Relaxed crystal structures

KBaBi (P63/mmc), relaxed in r2SCAN:
{"group": "P6_3/mmc", "cell": {"a": 6.126, "c": 7.564}, "sites": [["K", "2a", 0, 0, 0], ["Ba", "2c", "1/3", "2/3", 0.25], ["Bi", "2d", "1/3", "2/3", 0.75]]}

CsSrBi (P4/nmm), relaxed in r2SCAN:
{"group": "P4/nmm", "origin": 2, "cell": {"a": 5.796, "c": 9.034}, "sites": [["Sr", "2a", 0.75, 0.25, 0], ["Bi", "2c", 0.25, 0.25, 0.1961], ["Cs", "2c", 0.25, 0.25, 0.631]]}

CsBaBi (P4/nmm), relaxed in r2SCAN:
{"group": "P4/nmm", "origin": 2, "cell": {"a": 6.067, "c": 9.084}, "sites": [["Ba", "2a", 0.75, 0.25, 0], ["Bi", "2c", 0.25, 0.25, 0.2027], ["Cs", "2c", 0.25, 0.25, 0.627]]}

CsBaBi (Pnma), relaxed in r2SCAN:
{"group": "Pnma", "cell": {"a": 10.016, "b": 5.955, "c": 10.234}, "sites": [["Cs", "4c", 0.0099, 0.25, 0.173], ["Ba", "4c", 0.1509, 0.25, 0.5843], ["Bi", "4c", 0.2962, 0.25, 0.8999]]}

RbBaBi (P-62m), relaxed in r2SCAN:
{"group": "P-62m", "cell": {"a": 9.301, "c": 5.69}, "sites": [["Rb", "3g", 0.579, 0, 0.5], ["Ba", "3f", 0.2663, 0, 0], ["Bi", "2c", "1/3", "2/3", 0], ["Bi", "1b", 0, 0, 0.5]]}

RbBaBi (P4/nmm), relaxed in r2SCAN:
{"group": "P4/nmm", "origin": 2, "cell": {"a": 6.013, "c": 8.891}, "sites": [["Ba", "2a", 0.75, 0.25, 0], ["Bi", "2c", 0.25, 0.25, 0.2097], ["Rb", "2c", 0.25, 0.25, 0.6215]]}

CsNaBi (I4/mmm), relaxed in r2SCAN:
{"group": "I4/mmm", "cell": {"a": 5.606, "c": 16.966}, "sites": [["Na", "4c", 0, 0.5, 0], ["Bi", "4e", 0, 0, 0.0948], ["Cs", "4e", 0, 0, 0.3187]]}

CsSnBi (P63mc), relaxed in r2SCAN:
{"group": "P6_3mc", "cell": {"a": 4.617, "c": 14.301}, "sites": [["Sn", "2a", 0, 0, 0], ["Bi", "2b", "1/3", "2/3", 0.0996], ["Cs", "2b", "1/3", "2/3", 0.797]]}

KSnBi (Imm2), relaxed in r2SCAN:
{"group": "Imm2", "cell": {"a": 6.681, "b": 7.016, "c": 9.577}, "sites": [["K", "2a", 0, 0, 0], ["K", "2b", 0, 0.5, 0.2605], ["Sn", "4d", 0, 0.2137, 0.6105], ["Bi", "4c", 0.2282, 0, 0.3835]]}

KSnBi (P63mc), relaxed in r2SCAN:
{"group": "P6_3mc", "cell": {"a": 4.522, "c": 13.121}, "sites": [["Sn", "2a", 0, 0, 0], ["Bi", "2b", "1/3", "2/3", 0.112], ["K", "2b", "1/3", "2/3", 0.8048]]}

CsGeBi (C2221), relaxed in r2SCANh:
{"group": "C222_1", "cell": {"a": 10.083, "b": 9.822, "c": 9.847}, "sites": [["Cs", "4a", 0.7364, 0, 0], ["Cs", "4b", 0, 0.2581, 0.25], ["Ge", "8c", 0.3384, 0.0916, 0.0927], ["Bi", "8c", 0.1394, 0.1088, 0.8928]]}

CsSnBi (C2221), relaxed in r2SCANh:
{"group": "C222_1", "cell": {"a": 10.286, "b": 10.11, "c": 10.089}, "sites": [["Cs", "4a", 0.747, 0, 0], ["Cs", "4b", 0, 0.2493, 0.25], ["Sn", "8c", 0.3502, 0.1021, 0.1044], ["Bi", "8c", 0.1431, 0.1075, 0.894]]}

CsPbBi (C2221), relaxed in r2SCANh:
{"group": "C222_1", "cell": {"a": 10.293, "b": 10.2, "c": 10.151}, "sites": [["Cs", "4a", 0.7582, 0, 0], ["Cs", "4b", 0, 0.243, 0.25], ["Pb", "8c", 0.3621, 0.1057, 0.1102], ["Bi", "8c", 0.1495, 0.1078, 0.8958]]}

RbSnBi (C2221), relaxed in r2SCANh:
{"group": "C222_1", "cell": {"a": 9.935, "b": 9.794, "c": 9.78}, "sites": [["Rb", "4a", 0.7494, 0, 0], ["Rb", "4b", 0, 0.2457, 0.25], ["Sn", "8c", 0.359, 0.1042, 0.1094], ["Bi", "8c", 0.1432, 0.1134, 0.8916]]}

RbSnBi (C2221), relaxed in r2SCAN:
{"group": "C222_1", "cell": {"a": 9.959, "b": 9.805, "c": 9.789}, "sites": [["Rb", "4a", 0.7491, 0, 0], ["Rb", "4b", 0, 0.2462, 0.25], ["Sn", "8c", 0.3588, 0.1046, 0.1096], ["Bi", "8c", 0.1429, 0.1137, 0.8911]]}

RbSnBi (P63mc), relaxed in r2SCAN:
{"group": "P6_3mc", "cell": {"a": 4.565, "c": 13.691}, "sites": [["Rb", "2b", "1/3", "2/3", 0], ["Sn", "2a", 0, 0, 0.1992], ["Bi", "2b", "1/3", "2/3", 0.305]]}

RbSnBi (I-42d), relaxed in r2SCAN:
{"group": "I-42d", "cell": {"a": 9.771, "c": 19.896}, "sites": [["Rb", "4a", 0, 0, 0], ["Rb", "4b", 0, 0, 0.5], ["Rb", "8d", 0.2463, 0.25, 0.125], ["Sn", "16e", 0.108, 0.1072, 0.3056], ["Bi", "16e", 0.112, 0.8883, 0.1975]]}
